Relaxed point defects in Ba2BiInS5 (Pnma)

Each is one defect in a periodic cell, named by the atoms that it adds and removes. Nearby atoms may have rearranged, and its site needn't be the most stable one. Unless it was free, the lattice is the bulk crystal's, which may come from another functional.

In in place of one Ba atom (Ba15Bi8In9S40, charge +1), relaxed in r2SCAN+rVV10:
72
Lattice="0 8.9184 9.1647 0 8.9184 -9.1647 -12.3359 8.9184 0" pbc="T T T"
S -9.865 16.021 -7.87
S -0.776 8.46 -7.826
In -7.418 15.774 -7.497
In -9.856 18.135 -6.458
S -6.982 13.817 -6.097
S -3.394 11.156 -5.677
Ba -10.21 13.547 -5.625
S -11.838 19.229 -5.361
Bi -5.881 11.157 -4.991
S -12.302 15.45 -4.087
Bi -6.584 15.569 -4.081
S -8.776 11.199 -3.567
Ba -2.293 13.391 -3.471
Ba -2.172 8.859 -3.416
S -8.59 20.177 -3.371
S -8.922 15.514 -3.215
In -10.936 19.725 -3.159
S -5.487 9.309 -3.088
S -5.513 13.064 -3.079
In -11.15 11.157 -3.026
S -5.452 18.185 -3.002
S -11.715 21.758 -1.901
In -5.018 11.174 -1.562
S -11.626 18.068 -1.526
S -11.634 12.982 -1.447
Ba -8.333 9.024 -1.246
S -2.712 15.565 -1.203
S -2.666 6.657 -1.071
S -2.638 11.152 -1.112
Ba -8.344 13.29 -1.063
Ba -8.343 17.905 -1.051
Ba -8.353 22.268 -1.083
Bi -0.271 15.536 -0.495
S -6.008 15.592 -0.412
Bi -0.215 6.62 -0.298
S -6.102 6.807 -0.309
Bi -12.119 20.089 0.202
Bi -12.215 11.099 0.356
S -6.29 11.124 0.451
S -6.293 20.102 0.512
Ba -3.883 8.908 1.081
S -9.658 11.128 1.093
S -9.719 15.572 1.124
Ba -3.983 17.747 1.14
S -9.719 20.179 1.074
Ba -3.98 4.554 1.151
Ba -3.948 13.429 1.153
S -0.647 13.708 1.443
S -0.653 8.583 1.527
In -7.335 15.602 1.568
S -0.696 4.765 1.659
In -1.232 6.741 3.041
In -1.101 15.604 2.995
S -6.857 13.719 3.073
S -6.846 17.494 3.056
S -7.384 8.737 3.287
S -3.511 11.132 3.448
Ba -10.159 17.845 3.412
S -3.623 6.77 3.518
S -3.511 15.598 3.52
Ba -10.121 13.466 3.593
S -0.14 11.168 4.16
Bi -5.932 11.182 4.306
Bi -6.366 15.61 4.93
S -12.224 15.651 5.016
Ba -2.205 9.018 5.708
Ba -2.215 13.282 5.702
S -8.807 15.626 5.731
S -5.456 13.067 6.207
S -11.646 18.195 7.638
In -4.996 11.142 7.673
S -2.606 11.143 8.171

In in place of one Bi atom (Ba16Bi7In9S40, charge -2), relaxed in r2SCAN+rVV10:
72
Lattice="0 8.9184 9.1647 0 8.9184 -9.1647 -12.3359 8.9184 0" pbc="T T T"
S -9.733 15.559 -8.085
S -0.714 8.605 -7.673
In -7.358 15.571 -7.597
S -6.89 13.704 -6.085
Ba -10.16 17.851 -5.811
S -3.546 11.147 -5.72
Ba -10.2 13.451 -5.534
S -0.166 11.147 -4.984
Bi -5.979 11.148 -4.906
Bi -6.389 15.622 -4.211
S -12.223 15.744 -4.2
Ba -2.187 8.982 -3.462
S -8.797 11.142 -3.479
Ba -2.185 13.312 -3.464
S -8.792 20.067 -3.536
S -8.81 15.659 -3.425
S -5.49 18.184 -3.087
S -5.469 9.265 -3.028
S -5.468 13.031 -3.029
In -11.169 20.065 -3.007
In -11.196 11.142 -2.851
S -11.519 13.304 -1.818
In -4.957 11.148 -1.541
S -11.619 18.179 -1.507
S -11.619 21.954 -1.507
S -2.654 6.681 -1.155
S -2.65 15.606 -1.15
Ba -8.401 8.994 -1.071
S -2.577 11.148 -1.059
Ba -8.405 13.296 -1.07
Ba -8.367 17.914 -1.119
Ba -8.367 22.22 -1.118
Bi -0.21 6.629 -0.359
S -6.028 6.659 -0.414
S -6.025 15.637 -0.418
Bi -0.207 15.66 -0.349
In -12.144 11.144 0.384
Bi -12.09 20.066 0.404
S -6.307 20.066 0.391
S -6.245 11.147 0.454
Ba -3.962 4.493 1.107
Ba -3.955 8.85 1.128
Ba -3.955 13.444 1.13
S -9.73 15.648 1.071
Ba -3.96 17.8 1.107
S -9.584 11.146 1.151
S -9.678 20.065 1.23
S -0.714 4.769 1.483
S -0.71 8.604 1.569
S -0.71 13.683 1.582
In -7.355 15.642 1.563
In -1.197 6.647 2.968
S -6.851 8.548 3.038
S -6.85 13.745 3.035
In -1.195 15.646 2.976
S -6.889 17.508 3.076
S -3.513 11.147 3.44
Ba -10.163 13.361 3.352
S -3.574 6.677 3.519
S -3.574 15.616 3.522
Ba -10.199 17.754 3.617
Bi -5.959 11.148 4.19
S -0.131 11.138 4.245
S -12.225 15.471 4.958
Bi -6.389 15.589 4.951
Ba -2.126 8.953 5.7
Ba -2.12 13.337 5.696
S -8.809 15.552 5.736
S -5.488 13.031 6.078
S -11.516 17.902 7.353
In -4.953 11.147 7.571
S -2.591 11.147 8.108

In in place of one Bi atom (Ba16Bi7In9S40, charge -1, atomic moments summing to 0.6 μB), relaxed in r2SCAN+rVV10:
72
Lattice="0 8.9184 9.1647 0 8.9184 -9.1647 -12.3359 8.9184 0" pbc="T T T"
S -9.715 15.601 -8.113
S -0.691 8.654 -7.678
In -7.341 15.605 -7.603
S -6.87 13.721 -6.102
Ba -10.164 17.843 -5.774
S -3.525 11.147 -5.701
Ba -10.163 13.47 -5.661
S -0.167 11.146 -4.952
Bi -5.96 11.147 -4.916
Bi -6.389 15.607 -4.206
S -12.199 15.7 -4.176
S -8.786 11.145 -3.542
S -8.794 20.065 -3.529
Ba -2.198 8.985 -3.425
Ba -2.197 13.307 -3.428
S -8.821 15.628 -3.433
S -5.455 18.185 -3.062
S -5.49 9.269 -3.025
In -11.172 11.144 -3.034
S -5.49 13.024 -3.025
In -11.166 20.062 -2.981
S -11.635 13.092 -1.653
In -5.004 11.146 -1.521
S -11.644 18.189 -1.471
S -11.643 21.941 -1.474
S -2.654 6.669 -1.146
Ba -8.415 8.993 -1.109
Ba -8.415 13.298 -1.108
S -2.654 15.618 -1.144
Ba -8.358 17.905 -1.122
Ba -8.357 22.225 -1.119
S -2.626 11.147 -1.01
Bi -0.218 6.629 -0.361
S -6.023 6.68 -0.426
S -6.023 15.616 -0.426
Bi -0.217 15.66 -0.36
In -12.079 11.147 0.235
Bi -12.103 20.066 0.429
S -6.287 20.064 0.41
S -6.315 11.145 0.465
S -9.714 15.609 1.05
Ba -3.955 4.499 1.122
Ba -3.96 8.838 1.143
S -9.708 11.148 1.117
Ba -3.96 13.455 1.142
Ba -3.955 17.794 1.125
S -9.665 20.066 1.187
S -0.692 4.72 1.488
S -0.691 8.532 1.554
S -0.691 13.759 1.557
In -7.34 15.611 1.561
In -1.177 6.597 2.995
In -1.176 15.699 2.995
S -6.846 8.56 3.063
S -6.846 13.733 3.059
S -6.869 17.49 3.066
S -3.506 11.147 3.439
Ba -10.166 13.368 3.392
S -3.553 6.659 3.536
S -3.553 15.634 3.536
Ba -10.159 17.739 3.499
S -0.131 11.142 4.113
Bi -5.941 11.148 4.22
S -12.2 15.514 4.988
Bi -6.388 15.602 4.957
Ba -2.139 8.955 5.681
Ba -2.138 13.336 5.675
S -8.821 15.579 5.731
S -5.454 13.028 6.103
S -11.635 18.119 7.516
In -4.931 11.146 7.599
S -2.556 11.146 8.125
